Relaxed surfaces of AgCr2Te4 (Fd-3m)

Miller indices refer to the conventional cell with roughly a = 11.4 Å. A slab's termination, or an adsorbate's site, needn't be the most stable one. Unless it was free, the lattice is the bulk crystal's, which may come from another functional.

A (100) slab (8 Ag, 16 Cr and 32 Te atoms, net moment 42.4 μB), relaxed in RPBE with the first 26 atoms held:
56
Lattice="8.2474 0 0 0 16.4948 0 0 0 26.0636" pbc="T T F"
Te 1.839 2.062 11.416
Te 6.409 2.062 11.416
Te 1.839 10.309 11.416
Te 6.409 10.309 11.416
Cr 0 0 11.574
Cr 0 4.124 11.574
Cr 0 8.247 11.574
Cr 0 12.371 11.574
Te 1.839 6.186 11.732
Te 6.409 6.186 11.732
Te 1.839 14.433 11.732
Te 6.409 14.433 11.732
Ag 4.124 2.062 13.032
Ag 4.124 10.309 13.032
Te 0 4.347 14.332
Te 0 8.024 14.332
Te 0 12.594 14.332
Te 0 16.272 14.332
Cr 2.062 6.186 14.49
Cr 6.186 6.186 14.49
Cr 2.062 14.433 14.49
Cr 6.186 14.433 14.49
Te 4.124 4.347 14.647
Te 4.124 8.024 14.647
Te 4.124 12.594 14.647
Te 4.124 16.272 14.647
Ag 0 14.433 7.66
Te 4.124 3.885 8.31
Te 4.124 8.486 8.31
Te 4.124 0.37 8.353
Te 4.124 12.001 8.353
Te 0 0.393 8.724
Te 0 11.978 8.724
Cr 2.125 2.155 8.81
Cr 6.123 2.155 8.81
Te 0 3.953 8.784
Te 0 8.418 8.784
Cr 2.125 10.216 8.81
Cr 6.123 10.216 8.81
Ag 4.124 14.433 9.879
Ag 4.124 6.186 9.964
Ag 0 2.075 16.147
Ag 0 10.296 16.147
Cr 4.124 4.146 17.249
Cr 4.124 8.226 17.249
Cr 4.124 0.13 17.261
Te 2.28 6.186 17.283
Te 5.967 6.186 17.283
Cr 4.124 12.241 17.261
Te 2.396 14.433 17.327
Te 5.852 14.433 17.327
Te 2.369 2.105 17.731
Te 5.878 2.105 17.731
Te 2.369 10.266 17.731
Te 5.878 10.266 17.731
Ag 0 14.433 18.506

A (100) slab (8 Ag, 16 Cr and 32 Te atoms, net moment 42.3 μB), relaxed in RPBE with the first 29 atoms held:
56
Lattice="8.2474 0 0 0 16.4948 0 0 0 26.0636" pbc="T T F"
Ag 0 14.433 6.308
Te 2.369 2.105 7.083
Te 5.878 2.105 7.083
Te 2.369 10.266 7.083
Te 5.878 10.266 7.083
Te 2.28 6.186 7.53
Te 5.967 6.186 7.53
Te 2.396 14.433 7.487
Te 5.852 14.433 7.487
Cr 4.124 0.13 7.553
Cr 4.124 4.146 7.565
Cr 4.124 8.226 7.565
Cr 4.124 12.241 7.553
Ag 0 2.075 8.667
Ag 0 10.296 8.667
Te 4.124 4.347 10.166
Te 4.124 8.024 10.166
Te 4.124 12.594 10.166
Te 4.124 16.272 10.166
Cr 2.062 6.186 10.324
Cr 6.186 6.186 10.324
Cr 2.062 14.433 10.324
Cr 6.186 14.433 10.324
Te 0 4.347 10.482
Te 0 8.024 10.482
Te 0 12.594 10.482
Te 0 16.272 10.482
Ag 4.124 2.062 11.782
Ag 4.124 10.309 11.782
Te 1.87 6.186 13.087
Te 6.377 6.186 13.087
Te 1.864 14.433 13.111
Te 6.383 14.433 13.111
Cr 0 4.156 13.249
Cr 0 8.215 13.249
Cr 0 12.377 13.238
Cr 0 16.489 13.238
Te 1.81 2.084 13.277
Te 6.437 2.084 13.277
Te 1.81 10.287 13.277
Te 6.437 10.287 13.277
Ag 4.124 6.186 14.864
Ag 4.124 14.433 14.945
Cr 2.121 2.172 15.894
Cr 6.127 2.172 15.894
Cr 2.121 10.199 15.894
Cr 6.127 10.199 15.894
Te 0 3.966 16.009
Te 0 8.405 16.009
Te 0 0.417 16.051
Te 0 11.954 16.051
Te 4.124 0.401 16.4
Te 4.124 11.97 16.4
Te 4.124 3.876 16.475
Te 4.124 8.495 16.475
Ag 0 14.433 17.049

A (100) slab with CO2H added as an adsorbate (8 Ag, 1 C, 16 Cr, 1 H, 2 O and 32 Te atoms, net moment 41.3 μB), relaxed in RPBE with the first 29 atoms held:
60
Lattice="8.2474 0 0 0 16.4948 0 0 0 26.0636" pbc="T T F"
Ag 0 14.433 6.308
Te 2.369 2.105 7.083
Te 5.878 2.105 7.083
Te 2.369 10.266 7.083
Te 5.878 10.266 7.083
Te 2.28 6.186 7.53
Te 5.967 6.186 7.53
Te 2.396 14.433 7.487
Te 5.852 14.433 7.487
Cr 4.124 0.13 7.553
Cr 4.124 4.146 7.565
Cr 4.124 8.226 7.565
Cr 4.124 12.241 7.553
Ag 0 2.075 8.667
Ag 0 10.296 8.667
Te 4.124 4.347 10.166
Te 4.124 8.024 10.166
Te 4.124 12.594 10.166
Te 4.124 16.272 10.166
Cr 2.062 6.186 10.324
Cr 6.186 6.186 10.324
Cr 2.062 14.433 10.324
Cr 6.186 14.433 10.324
Te 0 4.347 10.482
Te 0 8.024 10.482
Te 0 12.594 10.482
Te 0 16.272 10.482
Ag 4.124 2.062 11.782
Ag 4.124 10.309 11.782
Te 1.882 6.191 13.084
Te 6.411 6.172 13.077
Te 1.899 14.423 13.102
Te 6.427 14.451 13.097
Cr 0.08 0.015 13.231
Te 6.507 2.062 13.151
Cr 0.053 4.125 13.243
Cr 0.015 12.382 13.237
Cr 0.009 8.221 13.252
Te 1.821 10.291 13.285
Te 6.444 10.295 13.273
Te 1.931 2.117 13.55
Ag 4.144 6.268 14.798
Ag 4.162 14.387 14.896
Cr 6.184 2.095 15.751
Cr 2.132 10.217 15.903
Cr 6.131 10.211 15.889
Te 0.029 0.356 15.993
Te 8.191 3.968 15.979
Te 0.009 8.418 16.014
Te 0.004 11.97 16.05
Te 4.288 3.856 16.249
Te 4.236 0.363 16.297
Cr 2.108 2.163 16.354
Te 4.138 11.986 16.415
Te 4.13 8.501 16.481
Ag 8.201 14.424 17.124
C 1.993 2.985 18.129
O 1.924 1.791 18.463
H 2.058 4.823 18.514
O 1.969 3.983 19.006

A (100) slab with CO2H added as an adsorbate (8 Ag, 1 C, 16 Cr, 1 H, 2 O and 32 Te atoms, net moment 41.4 μB), relaxed in RPBE with the first 29 atoms held:
60
Lattice="8.2474 0 0 0 16.4948 0 0 0 26.0636" pbc="T T F"
Ag 0 14.433 6.41
Te 4.124 0.37 7.103
Te 4.124 3.885 7.06
Te 4.124 8.486 7.06
Te 4.124 12.001 7.103
Te 0 0.393 7.474
Te 0 3.953 7.534
Te 0 8.418 7.534
Te 0 11.978 7.474
Cr 2.125 2.155 7.56
Cr 6.123 2.155 7.56
Cr 2.125 10.216 7.56
Cr 6.123 10.216 7.56
Ag 4.124 14.433 8.629
Ag 4.124 6.186 8.714
Te 1.839 2.062 10.166
Te 6.409 2.062 10.166
Te 1.839 10.309 10.166
Te 6.409 10.309 10.166
Cr 0 0 10.324
Cr 0 4.124 10.324
Cr 0 8.247 10.324
Cr 0 12.371 10.324
Te 1.839 6.186 10.482
Te 6.409 6.186 10.482
Te 1.839 14.433 10.482
Te 6.409 14.433 10.482
Ag 4.124 2.062 11.782
Ag 4.124 10.309 11.782
Te 0.013 4.306 13.096
Te 0.012 8.02 13.086
Te 8.234 12.532 13.093
Te 8.24 16.265 13.089
Cr 6.199 6.147 13.245
Te 4.132 7.953 13.213
Cr 2.031 14.399 13.227
Cr 6.193 14.404 13.226
Te 4.105 16.21 13.228
Cr 2.076 6.143 13.257
Te 4.113 12.592 13.29
Te 4.163 4.286 13.557
Ag 0.078 2.051 14.828
Ag 8.217 10.264 14.884
Cr 4.096 0.048 15.844
Cr 4.095 8.25 15.818
Cr 4.1 12.181 15.911
Te 2.279 6.209 15.984
Te 6.009 6.304 15.975
Te 2.38 14.375 16.032
Te 5.823 14.374 16.029
Te 5.873 1.966 16.229
Cr 4.176 4.202 16.344
Te 2.403 2.027 16.386
Te 2.342 10.231 16.442
Te 5.854 10.237 16.457
Ag 8.224 14.418 17.193
C 4.992 4.307 18.127
H 6.823 4.137 18.507
O 3.807 4.462 18.462
O 5.995 4.296 19.002

A (100) slab with CO2H added as an adsorbate (8 Ag, 1 C, 16 Cr, 1 H, 2 O and 32 Te atoms, net moment 41.4 μB), relaxed in RPBE with the first 29 atoms held:
60
Lattice="8.2474 0 0 0 16.4948 0 0 0 26.0636" pbc="T T F"
Ag 0 14.433 6.41
Te 4.124 0.37 7.103
Te 4.124 3.885 7.06
Te 4.124 8.486 7.06
Te 4.124 12.001 7.103
Te 0 0.393 7.474
Te 0 3.953 7.534
Te 0 8.418 7.534
Te 0 11.978 7.474
Cr 2.125 2.155 7.56
Cr 6.123 2.155 7.56
Cr 2.125 10.216 7.56
Cr 6.123 10.216 7.56
Ag 4.124 14.433 8.629
Ag 4.124 6.186 8.714
Te 1.839 2.062 10.166
Te 6.409 2.062 10.166
Te 1.839 10.309 10.166
Te 6.409 10.309 10.166
Cr 0 0 10.324
Cr 0 4.124 10.324
Cr 0 8.247 10.324
Cr 0 12.371 10.324
Te 1.839 6.186 10.482
Te 6.409 6.186 10.482
Te 1.839 14.433 10.482
Te 6.409 14.433 10.482
Ag 4.124 2.062 11.782
Ag 4.124 10.309 11.782
Te 8.246 4.299 13.096
Te 0.001 8.03 13.094
Te 0 12.556 13.098
Te 8.243 16.277 13.088
Te 4.124 4.374 13.249
Te 4.121 7.965 13.228
Cr 2.063 14.407 13.227
Cr 6.18 14.397 13.245
Cr 2.037 6.166 13.253
Cr 6.209 6.169 13.254
Te 4.127 16.23 13.252
Te 4.121 12.56 13.428
Ag 8.244 2.044 14.887
Ag 0.019 10.29 14.853
Cr 4.124 4.088 15.848
Cr 4.125 8.152 15.845
Cr 4.122 0.146 15.872
Te 2.286 6.129 16.019
Te 5.962 6.128 16.021
Te 2.373 14.485 15.973
Te 5.865 14.476 16.023
Te 5.833 10.193 16.243
Te 2.411 10.187 16.311
Cr 4.119 12.274 16.304
Te 2.369 2.095 16.444
Te 5.876 2.097 16.45
Ag 0.009 14.606 17.252
C 4.094 12.574 18.402
O 3.1 12.906 19.033
O 5.293 12.355 19.061
H 5.11 12.511 20.014

A (100) slab with CO2H added as an adsorbate (8 Ag, 1 C, 16 Cr, 1 H, 2 O and 32 Te atoms, net moment 41.5 μB), relaxed in RPBE with the first 29 atoms held:
60
Lattice="8.2474 0 0 0 16.4948 0 0 0 26.0636" pbc="T T F"
Ag 0 14.433 6.41
Te 4.124 0.37 7.103
Te 4.124 3.885 7.06
Te 4.124 8.486 7.06
Te 4.124 12.001 7.103
Te 0 0.393 7.474
Te 0 3.953 7.534
Te 0 8.418 7.534
Te 0 11.978 7.474
Cr 2.125 2.155 7.56
Cr 6.123 2.155 7.56
Cr 2.125 10.216 7.56
Cr 6.123 10.216 7.56
Ag 4.124 14.433 8.629
Ag 4.124 6.186 8.714
Te 1.839 2.062 10.166
Te 6.409 2.062 10.166
Te 1.839 10.309 10.166
Te 6.409 10.309 10.166
Cr 0 0 10.324
Cr 0 4.124 10.324
Cr 0 8.247 10.324
Cr 0 12.371 10.324
Te 1.839 6.186 10.482
Te 6.409 6.186 10.482
Te 1.839 14.433 10.482
Te 6.409 14.433 10.482
Ag 4.124 2.062 11.782
Ag 4.124 10.309 11.782
Te 0.009 4.345 13.094
Te -0.001 8.07 13.099
Te 8.242 12.583 13.082
Te 8.24 16.309 13.089
Te 4.126 4.415 13.199
Cr 6.171 14.452 13.206
Cr 2.04 6.206 13.254
Cr 6.212 6.205 13.255
Te 4.123 7.999 13.25
Te 4.088 12.638 13.274
Cr 2.045 14.473 13.267
Te 4.126 16.32 13.49
Ag 0.158 2.075 14.847
Ag 8.208 10.326 14.894
Cr 4.171 4.188 15.802
Cr 4.083 8.274 15.85
Cr 4.034 12.246 15.906
Te 5.935 14.276 15.895
Te 2.299 6.191 16.017
Te 5.952 6.256 16.02
Te 2.293 14.465 16.07
Te 5.936 2.203 16.169
Cr 4.309 0.004 16.299
Te 2.525 2.132 16.333
Te 5.806 10.286 16.413
Te 2.315 10.253 16.463
Ag 8.198 15.11 17.347
O 4.57 16.287 18.257
O 6.761 16.05 18.922
C 5.53 16.18 19.113
H 5.178 16.218 20.167

A (100) slab with CO2H added as an adsorbate (8 Ag, 1 C, 16 Cr, 1 H, 2 O and 32 Te atoms, net moment 41.7 μB), relaxed in RPBE with the first 29 atoms held:
60
Lattice="8.2474 0 0 0 16.4948 0 0 0 26.0636" pbc="T T F"
Ag 0 14.433 6.308
Te 2.369 2.105 7.083
Te 5.878 2.105 7.083
Te 2.369 10.266 7.083
Te 5.878 10.266 7.083
Te 2.28 6.186 7.53
Te 5.967 6.186 7.53
Te 2.396 14.433 7.487
Te 5.852 14.433 7.487
Cr 4.124 0.13 7.553
Cr 4.124 4.146 7.565
Cr 4.124 8.226 7.565
Cr 4.124 12.241 7.553
Ag 0 2.075 8.667
Ag 0 10.296 8.667
Te 4.124 4.347 10.166
Te 4.124 8.024 10.166
Te 4.124 12.594 10.166
Te 4.124 16.272 10.166
Cr 2.062 6.186 10.324
Cr 6.186 6.186 10.324
Cr 2.062 14.433 10.324
Cr 6.186 14.433 10.324
Te 0 4.347 10.482
Te 0 8.024 10.482
Te 0 12.594 10.482
Te 0 16.272 10.482
Ag 4.124 2.062 11.782
Ag 4.124 10.309 11.782
Te 1.841 6.186 13.101
Te 6.371 6.184 13.106
Te 1.839 14.427 13.074
Te 6.35 14.428 13.082
Te 1.759 10.302 13.166
Cr 8.201 12.369 13.19
Cr 8.22 16.459 13.245
Te 1.795 2.038 13.304
Te 6.423 2.054 13.287
Cr 8.236 4.133 13.265
Cr 8.216 8.239 13.274
Te 6.357 10.304 13.49
Ag 4.112 6.173 14.879
Ag 4.092 14.576 14.851
Cr 2.114 10.283 15.778
Cr 2.05 2.031 15.928
Cr 6.095 2.066 15.897
Te 0.098 12.147 15.871
Te 8.206 3.841 16.031
Te 0.026 8.549 16.029
Te 8.147 0.192 16.06
Te 4.014 12.091 16.179
Te 4.126 8.624 16.273
Cr 6.199 10.459 16.301
Te 4.061 3.782 16.377
Te 4.089 0.326 16.529
Ag 7.451 14.366 17.355
O 6.403 10.73 18.254
O 6.606 12.912 18.959
C 6.489 11.677 19.127
H 6.443 11.306 20.174

A (100) slab (8 Ag, 16 Cr and 32 Te atoms, net moment 42.2 μB), relaxed in RPBE with the first 29 atoms held:
56
Lattice="8.2474 0 0 0 16.4948 0 0 0 26.0636" pbc="T T F"
Ag 0 14.433 6.41
Te 4.124 0.37 7.103
Te 4.124 3.885 7.06
Te 4.124 8.486 7.06
Te 4.124 12.001 7.103
Te 0 0.393 7.474
Te 0 3.953 7.534
Te 0 8.418 7.534
Te 0 11.978 7.474
Cr 2.125 2.155 7.56
Cr 6.123 2.155 7.56
Cr 2.125 10.216 7.56
Cr 6.123 10.216 7.56
Ag 4.124 14.433 8.629
Ag 4.124 6.186 8.714
Te 1.839 2.062 10.166
Te 6.409 2.062 10.166
Te 1.839 10.309 10.166
Te 6.409 10.309 10.166
Cr 0 0 10.324
Cr 0 4.124 10.324
Cr 0 8.247 10.324
Cr 0 12.371 10.324
Te 1.839 6.186 10.482
Te 6.409 6.186 10.482
Te 1.839 14.433 10.482
Te 6.409 14.433 10.482
Ag 4.124 2.062 11.782
Ag 4.124 10.309 11.782
Te 0.002 4.316 13.099
Te 0.002 8.056 13.1
Te 0.003 12.561 13.099
Te 0.003 16.303 13.099
Cr 2.047 14.432 13.232
Cr 6.207 14.432 13.231
Te 4.125 4.388 13.262
Cr 2.035 6.185 13.253
Cr 6.215 6.186 13.253
Te 4.125 7.984 13.264
Te 4.127 12.614 13.288
Te 4.127 16.251 13.288
Ag 0.006 2.07 14.913
Ag 0.004 10.299 14.914
Cr 4.129 0.129 15.915
Cr 4.128 4.165 15.87
Cr 4.129 8.207 15.873
Cr 4.131 12.238 15.915
Te 2.277 6.186 16.016
Te 5.98 6.186 16.016
Te 2.409 14.429 16.039
Te 5.85 14.43 16.038
Te 2.401 2.12 16.436
Te 5.858 2.121 16.433
Te 5.859 10.25 16.441
Te 2.399 10.251 16.437
Ag 0.006 14.406 17.197
